Relaxed surfaces of NdMnGe (P4/nmm)

Miller indices refer to the conventional cell with roughly a = 4.2 Å, c = 7.4 Å. A slab's termination, or an adsorbate's site, needn't be the most stable one. Unless it was free, the lattice is the bulk crystal's, which may come from another functional.

A (001) slab (4 Ge, 4 Mn and 4 Nd atoms), relaxed in r2SCAN:
12
Lattice="4.1762 0 0 0 4.1762 0 0 0 28.18" pbc="T T F"
Nd 1.044 1.044 7.935
Ge 3.132 3.132 8.771
Mn 3.132 1.044 10.371
Mn 1.044 3.132 10.371
Ge 1.044 1.044 11.969
Nd 3.132 3.132 12.935
Nd 1.044 1.044 15.246
Ge 3.132 3.132 16.211
Mn 3.132 1.044 17.809
Mn 1.044 3.132 17.809
Ge 1.044 1.044 19.409
Nd 3.132 3.132 20.245

A (001) slab with H added as an adsorbate (16 Ge, 1 H, 16 Mn and 16 Nd atoms, net moment 0.3 μB), relaxed in r2SCAN with the first 24 atoms held:
49
Lattice="8.3524 0 0 0 8.3524 0 0 0 28.18" pbc="T T F"
Nd 1.044 1.044 6.685
Nd 5.22 1.044 6.685
Nd 1.044 5.22 6.685
Nd 5.22 5.22 6.685
Ge 3.132 3.132 7.521
Ge 7.308 3.132 7.521
Ge 3.132 7.308 7.521
Ge 7.308 7.308 7.521
Mn 3.132 1.044 9.121
Mn 7.308 1.044 9.121
Mn 1.044 3.132 9.121
Mn 5.22 3.132 9.121
Mn 3.132 5.22 9.121
Mn 7.308 5.22 9.121
Mn 1.044 7.308 9.121
Mn 5.22 7.308 9.121
Ge 1.044 1.044 10.719
Ge 5.22 1.044 10.719
Ge 1.044 5.22 10.719
Ge 5.22 5.22 10.719
Nd 3.132 3.132 11.685
Nd 7.308 3.132 11.685
Nd 3.132 7.308 11.685
Nd 7.308 7.308 11.685
Nd 1.048 1.044 13.996
Nd 5.216 1.044 13.996
Nd 1.048 5.22 13.981
Nd 5.217 5.22 13.981
Ge 3.132 3.14 14.953
Ge 7.308 3.146 14.956
Ge 3.132 7.3 14.953
Ge 7.308 7.294 14.956
Mn 3.132 1.044 16.55
Mn 7.308 1.044 16.497
Mn 1.06 3.163 16.558
Mn 5.205 3.163 16.558
Mn 3.132 5.22 16.606
Mn 7.308 5.22 16.58
Mn 1.06 7.277 16.558
Mn 5.205 7.277 16.558
Ge 0.988 1.044 18.069
Ge 5.276 1.044 18.069
Ge 1.063 5.22 18.214
Ge 5.201 5.22 18.214
Nd 7.308 3.117 18.976
Nd 7.308 7.324 18.976
Nd 3.132 2.937 19.125
Nd 3.132 7.504 19.125
H 3.132 1.044 20.436

A (001) slab with N added as an adsorbate (16 Ge, 16 Mn, 1 N and 16 Nd atoms), relaxed in r2SCAN with the first 24 atoms held:
49
Lattice="8.3524 0 0 0 8.3524 0 0 0 28.18" pbc="T T F"
Nd 1.044 1.044 6.685
Nd 5.22 1.044 6.685
Nd 1.044 5.22 6.685
Nd 5.22 5.22 6.685
Ge 3.132 3.132 7.521
Ge 7.308 3.132 7.521
Ge 3.132 7.308 7.521
Ge 7.308 7.308 7.521
Mn 3.132 1.044 9.121
Mn 7.308 1.044 9.121
Mn 1.044 3.132 9.121
Mn 5.22 3.132 9.121
Mn 3.132 5.22 9.121
Mn 7.308 5.22 9.121
Mn 1.044 7.308 9.121
Mn 5.22 7.308 9.121
Ge 1.044 1.044 10.719
Ge 5.22 1.044 10.719
Ge 1.044 5.22 10.719
Ge 5.22 5.22 10.719
Nd 3.132 3.132 11.685
Nd 7.308 3.132 11.685
Nd 3.132 7.308 11.685
Nd 7.308 7.308 11.685
Nd 1.043 1.044 14.013
Nd 5.219 1.044 13.969
Nd 1.043 5.22 13.968
Nd 5.219 5.22 13.993
Ge 3.152 3.154 14.956
Ge 7.286 3.153 14.957
Ge 3.152 7.287 14.956
Ge 7.286 7.287 14.957
Mn 3.278 1.044 16.479
Mn 7.159 1.044 16.48
Mn 1.043 3.28 16.479
Mn 1.043 7.16 16.479
Mn 5.219 3.162 16.653
Mn 3.16 5.22 16.652
Mn 7.277 5.22 16.653
Mn 5.219 7.278 16.653
Ge 1.043 1.044 17.617
Ge 5.218 1.044 18.218
Ge 1.042 5.22 18.217
Ge 5.218 5.22 18.295
Nd 2.883 2.885 19.063
Nd 7.555 2.884 19.064
Nd 2.883 7.556 19.063
Nd 7.555 7.557 19.064
N 1.042 1.044 19.585

A (001) slab (16 Ge, 16 Mn and 16 Nd atoms), relaxed in r2SCAN with the first 24 atoms held:
48
Lattice="8.3524 0 0 0 8.3524 0 0 0 28.18" pbc="T T F"
Nd 1.044 1.044 6.685
Nd 5.22 1.044 6.685
Nd 1.044 5.22 6.685
Nd 5.22 5.22 6.685
Ge 3.132 3.132 7.521
Ge 7.308 3.132 7.521
Ge 3.132 7.308 7.521
Ge 7.308 7.308 7.521
Mn 3.132 1.044 9.121
Mn 7.308 1.044 9.121
Mn 1.044 3.132 9.121
Mn 5.22 3.132 9.121
Mn 3.132 5.22 9.121
Mn 7.308 5.22 9.121
Mn 1.044 7.308 9.121
Mn 5.22 7.308 9.121
Ge 1.044 1.044 10.719
Ge 5.22 1.044 10.719
Ge 1.044 5.22 10.719
Ge 5.22 5.22 10.719
Nd 3.132 3.132 11.685
Nd 7.308 3.132 11.685
Nd 3.132 7.308 11.685
Nd 7.308 7.308 11.685
Nd 1.044 1.044 13.995
Nd 5.22 1.044 13.993
Nd 1.044 5.22 13.993
Nd 5.22 5.22 13.989
Ge 3.132 3.132 14.959
Ge 7.309 3.132 14.958
Ge 3.132 7.308 14.959
Ge 7.309 7.309 14.958
Mn 3.135 1.044 16.556
Mn 7.305 1.044 16.556
Mn 1.044 3.136 16.556
Mn 5.221 3.134 16.556
Mn 3.134 5.22 16.556
Mn 7.307 5.22 16.556
Mn 1.044 7.305 16.556
Mn 5.221 7.307 16.556
Ge 1.044 1.044 18.142
Ge 5.22 1.044 18.148
Ge 1.043 5.22 18.149
Ge 5.221 5.22 18.157
Nd 3.131 3.132 18.987
Nd 7.309 3.13 18.989
Nd 3.131 7.309 18.987
Nd 7.309 7.311 18.989
